Relaxed structures: P63/mmc MoS2(0001) on I-42d CdSnP2(110)

11 cells of MoS2(0001) on 2 of CdSnP2(110), with [5-4-10] along [1-10]; the film is strained by +3.1% and −2.4% in the plane and +0.5% along its normal. The learned potential PET-MAD placed the film on the substrate, for up to three pairs of terminations. DFT then relaxed up to 6 Å on each side of the interface, with the rest of the substrate held and the rest of the film rigid, and the same atoms of each slab alone.

The interface (22 Cd, 44 Mo, 44 P, 88 S and 22 Sn atoms), relaxed in r2SCAN+rVV10:
220
Lattice="4.8981 6.7749 0 -9.371 6.7749 0 0 0 60.48" pbc="T T F"
P -4.746 6.079 7.219
P 2.388 6.079 7.219
P -0.136 2.598 7.492
P -2.372 9.373 7.492
Cd -4.974 3.69 7.993
Cd 2.161 3.69 7.993
Sn -2.649 6.942 8.016
Sn 4.486 6.942 8.016
Cd -5.749 6.757 9.529
Cd 1.385 6.757 9.529
Sn -1.154 3.425 9.646
P -8.188 5.945 9.641
P -1.054 5.945 9.641
Sn -3.391 10.2 9.646
P -3.514 2.551 9.728
P -5.75 9.326 9.728
P 0.04 2.584 11.723
P -2.197 9.359 11.723
Cd -0.013 0.014 11.789
Sn 2.427 3.386 11.777
P -4.672 5.911 11.755
P 2.462 5.911 11.755
Cd -2.25 6.789 11.789
Sn 0.19 10.161 11.777
Cd -1.118 3.388 13.847
Sn -5.804 6.775 13.847
Sn 1.331 6.775 13.847
P -5.77 9.289 13.814
P 1.365 9.289 13.814
Cd -3.355 10.162 13.847
P -8.18 5.955 13.88
P -1.046 5.955 13.88
Sn 0 0 15.937
Cd -4.686 3.388 15.937
Cd 2.449 3.387 15.937
P -4.613 5.955 15.904
P 2.521 5.955 15.904
Sn -2.237 6.775 15.937
P 0.034 2.514 15.97
P -2.203 9.289 15.97
Sn -1.118 3.388 18.027
P -1.084 5.902 17.994
Cd -5.804 6.775 18.027
Cd 1.331 6.775 18.027
Sn -3.355 10.162 18.027
P -3.321 12.676 17.994
P -3.495 2.567 18.06
P -5.731 9.342 18.06
Cd 0 0 20.117
P 0.072 2.567 20.084
Sn -4.686 3.388 20.117
Sn 2.449 3.387 20.117
P -4.652 5.902 20.15
P 2.483 5.901 20.15
Cd -2.237 6.775 20.117
P -2.164 9.342 20.084
Cd -1.118 3.388 22.207
P -8.18 5.955 22.24
P -1.046 5.955 22.24
Sn -5.804 6.775 22.207
Sn 1.331 6.775 22.207
P -5.77 9.289 22.174
P 1.365 9.289 22.174
Cd -3.355 10.162 22.207
Sn 0.006 0.012 24.287
P 0.032 2.527 24.314
P 2.532 5.937 24.263
P -4.63 5.973 24.292
Sn -2.248 6.801 24.276
P -2.232 9.319 24.336
Cd -6.92 10.14 24.291
Cd 0.184 10.175 24.261
P -1.093 5.926 26.329
Sn -1.136 3.411 26.375
Cd 1.353 6.679 26.43
P 1.418 9.248 26.358
Sn -3.386 10.182 26.425
P -3.324 12.706 26.364
Cd -5.777 6.706 26.512
P -5.747 9.287 26.453
Sn -4.936 3.662 27.969
Sn 2.169 3.761 28.047
Cd -2.591 6.934 28.125
Cd 4.54 6.997 28.12
P -0.058 2.749 28.548
P -2.257 9.451 28.55
P -4.8 5.923 28.78
P 2.288 6.058 28.76
S -2.72 4.612 31.639
S 0.31 5.219 31.64
S -7.883 6.462 31.643
S -1.798 7.688 31.637
S 1.248 8.306 31.638
S -6.944 9.543 31.648
S -0.873 10.774 31.646
S -0.625 2.139 31.672
S 3.372 5.847 31.683
S -4.839 7.104 31.665
S -3.916 10.164 31.657
Mo 1.097 1.518 33.204
Mo -4.051 3.368 33.192
Mo -1.01 3.978 33.205
Mo 2.027 4.605 33.201
Mo -6.156 5.835 33.193
Mo -3.122 6.447 33.194
Mo -0.08 7.056 33.188
Mo 2.957 7.674 33.217
Mo -5.228 8.917 33.219
Mo -2.194 9.525 33.195
Mo -4.295 11.989 33.223
S -2.731 4.614 34.745
S 0.309 5.233 34.749
S -1.795 7.69 34.739
S 1.231 8.311 34.747
S -0.867 10.774 34.742
S -0.617 2.149 34.761
S 3.35 5.842 34.768
S -7.865 6.467 34.755
S -4.833 7.075 34.755
S -6.955 9.547 34.753
S -3.897 10.154 34.764
S -4.042 3.318 37.866
S -1.002 3.934 37.866
S 2.038 4.55 37.866
S -6.152 5.782 37.866
S -3.112 6.398 37.866
S -0.073 7.014 37.866
S 2.967 7.63 37.866
S -8.262 8.246 37.866
S -5.223 8.861 37.866
S -2.183 9.477 37.866
S -4.294 11.941 37.866
Mo -0.606 2.1 39.42
Mo -2.717 4.563 39.42
Mo 0.323 5.179 39.42
Mo 3.363 5.795 39.42
Mo -7.867 6.411 39.42
Mo -4.827 7.027 39.42
Mo -1.788 7.643 39.42
Mo 1.252 8.259 39.42
Mo -6.938 9.491 39.42
Mo -3.898 10.106 39.42
Mo -0.858 10.722 39.42
S -4.04 3.319 40.974
S -1.001 3.935 40.974
S 2.039 4.551 40.974
S -6.151 5.783 40.974
S -3.111 6.399 40.974
S -0.072 7.015 40.974
S 2.968 7.63 40.974
S -8.261 8.246 40.974
S -5.222 8.862 40.974
S -2.182 9.478 40.974
S -4.293 11.942 40.974
S -0.609 2.101 44.093
S -2.719 4.565 44.093
S 0.321 5.18 44.093
S 3.36 5.796 44.093
S -7.869 6.412 44.093
S -4.83 7.028 44.093
S -1.79 7.644 44.093
S 1.25 8.26 44.093
S -6.94 9.492 44.093
S -3.9 10.108 44.093
S -0.861 10.724 44.093
Mo -4.043 3.32 45.646
Mo -1.004 3.936 45.646
Mo 2.036 4.552 45.646
Mo -6.154 5.784 45.646
Mo -3.114 6.399 45.646
Mo -0.074 7.015 45.646
Mo 2.965 7.631 45.646
Mo -8.264 8.247 45.646
Mo -5.224 8.863 45.646
Mo -2.185 9.479 45.646
Mo -4.295 11.943 45.646
S -0.609 2.101 47.2
S -2.719 4.564 47.2
S 0.32 5.18 47.2
S 3.36 5.796 47.2
S -7.87 6.412 47.2
S -4.83 7.028 47.2
S -1.79 7.644 47.2
S 1.249 8.26 47.2
S -6.94 9.492 47.2
S -3.901 10.108 47.2
S -0.861 10.723 47.2
S -4.053 3.324 50.252
S -1.013 3.94 50.252
S 2.027 4.556 50.252
S -6.163 5.788 50.252
S -3.124 6.404 50.252
S -0.084 7.02 50.252
S 2.956 7.636 50.252
S -8.274 8.251 50.252
S -5.234 8.867 50.252
S -2.194 9.483 50.252
S -4.305 11.947 50.252
Mo -0.616 2.107 51.805
Mo -2.727 4.571 51.805
Mo 0.313 5.187 51.805
Mo 3.353 5.803 51.805
Mo -7.877 6.419 51.805
Mo -4.837 7.035 51.805
Mo -1.797 7.65 51.805
Mo 1.242 8.266 51.805
Mo -6.947 9.498 51.805
Mo -3.908 10.114 51.805
Mo -0.868 10.73 51.805
S -4.051 3.325 53.358
S -1.011 3.941 53.358
S 2.029 4.557 53.358
S -6.161 5.789 53.358
S -3.122 6.405 53.358
S -0.082 7.021 53.358
S 2.958 7.637 53.358
S -8.272 8.253 53.358
S -5.232 8.868 53.358
S -2.193 9.484 53.358
S -4.303 11.948 53.358

The strained slab of P63/mmc MoS2(0001) alone (44 Mo and 88 S atoms), relaxed in r2SCAN+rVV10:
132
Lattice="4.8981 6.7749 0 -9.371 6.7749 0 0 0 35.84" pbc="T T F"
S -0.619 2.143 7.094
S -2.728 4.606 7.093
S 0.311 5.223 7.094
S 3.351 5.839 7.094
S -7.879 6.454 7.093
S -4.84 7.071 7.094
S -1.799 7.687 7.094
S 1.24 8.303 7.093
S -6.95 9.534 7.093
S -3.91 10.15 7.094
S -0.87 10.766 7.093
Mo -4.053 3.362 8.647
Mo -1.014 3.977 8.647
Mo 2.026 4.593 8.647
Mo -6.164 5.825 8.647
Mo -3.124 6.441 8.647
Mo -0.084 7.057 8.646
Mo 2.955 7.673 8.646
Mo -8.274 8.289 8.647
Mo -5.235 8.905 8.647
Mo -2.195 9.521 8.647
Mo -4.305 11.984 8.647
S -0.619 2.146 10.199
S -2.73 4.61 10.199
S 0.31 5.226 10.199
S 3.349 5.841 10.199
S -7.88 6.458 10.199
S -4.841 7.074 10.199
S -1.801 7.689 10.199
S 1.239 8.305 10.199
S -6.951 9.537 10.199
S -3.911 10.153 10.199
S -0.871 10.769 10.199
S 1.089 1.518 13.255
S -4.061 3.366 13.255
S -1.021 3.982 13.255
S 2.018 4.598 13.255
S -6.171 5.83 13.255
S -3.132 6.446 13.255
S -0.092 7.061 13.255
S 2.948 7.677 13.255
S -5.242 8.909 13.255
S -2.203 9.525 13.255
S -4.313 11.989 13.255
Mo -0.626 2.147 14.808
Mo -2.736 4.611 14.808
Mo 0.304 5.227 14.808
Mo 3.343 5.843 14.808
Mo -7.886 6.459 14.808
Mo -4.847 7.075 14.808
Mo -1.807 7.69 14.808
Mo 1.233 8.306 14.808
Mo -6.957 9.538 14.808
Mo -3.917 10.154 14.808
Mo -0.878 10.77 14.808
S 1.09 1.519 16.362
S -4.06 3.367 16.362
S -1.02 3.983 16.362
S 2.019 4.599 16.362
S -6.17 5.83 16.362
S -3.131 6.446 16.362
S -0.091 7.062 16.362
S 2.949 7.678 16.362
S -5.241 8.91 16.362
S -2.202 9.526 16.362
S -4.312 11.989 16.362
S -0.628 2.149 19.481
S -2.739 4.612 19.481
S 0.301 5.228 19.481
S 3.341 5.844 19.481
S -7.889 6.46 19.481
S -4.849 7.076 19.481
S -1.809 7.692 19.481
S 1.23 8.308 19.481
S -6.959 9.54 19.481
S -3.92 10.155 19.481
S -0.88 10.771 19.481
Mo 1.088 1.52 21.034
Mo -4.063 3.368 21.034
Mo -1.023 3.984 21.034
Mo 2.017 4.599 21.034
Mo -6.173 5.831 21.034
Mo -3.133 6.447 21.034
Mo -0.094 7.063 21.034
Mo 2.946 7.679 21.034
Mo -5.244 8.911 21.034
Mo -2.204 9.527 21.034
Mo -4.315 11.99 21.034
S -0.628 2.148 22.588
S -2.739 4.612 22.588
S 0.301 5.228 22.588
S 3.341 5.844 22.588
S -7.889 6.46 22.588
S -4.849 7.076 22.588
S -1.81 7.692 22.588
S 1.23 8.308 22.588
S -6.96 9.539 22.588
S -3.92 10.155 22.588
S -0.88 10.771 22.588
S 1.078 1.524 25.64
S -4.072 3.372 25.64
S -1.033 3.988 25.64
S 2.007 4.604 25.64
S -6.183 5.835 25.64
S -3.143 6.451 25.64
S -0.103 7.067 25.64
S 2.936 7.683 25.64
S -5.253 8.915 25.64
S -2.214 9.531 25.64
S -4.324 11.995 25.64
Mo -0.635 2.155 27.194
Mo -2.746 4.619 27.194
Mo 0.294 5.234 27.194
Mo 3.333 5.85 27.194
Mo -7.896 6.466 27.194
Mo -4.856 7.082 27.194
Mo -1.817 7.698 27.194
Mo 1.223 8.314 27.194
Mo -6.967 9.546 27.194
Mo -3.927 10.162 27.194
Mo -0.888 10.778 27.194
S 1.08 1.525 28.747
S -4.07 3.373 28.747
S -1.031 3.989 28.747
S 2.009 4.605 28.747
S -6.181 5.837 28.747
S -3.141 6.452 28.747
S -0.101 7.068 28.747
S 2.938 7.684 28.747
S -5.252 8.916 28.747
S -2.212 9.532 28.747
S -4.322 11.996 28.747
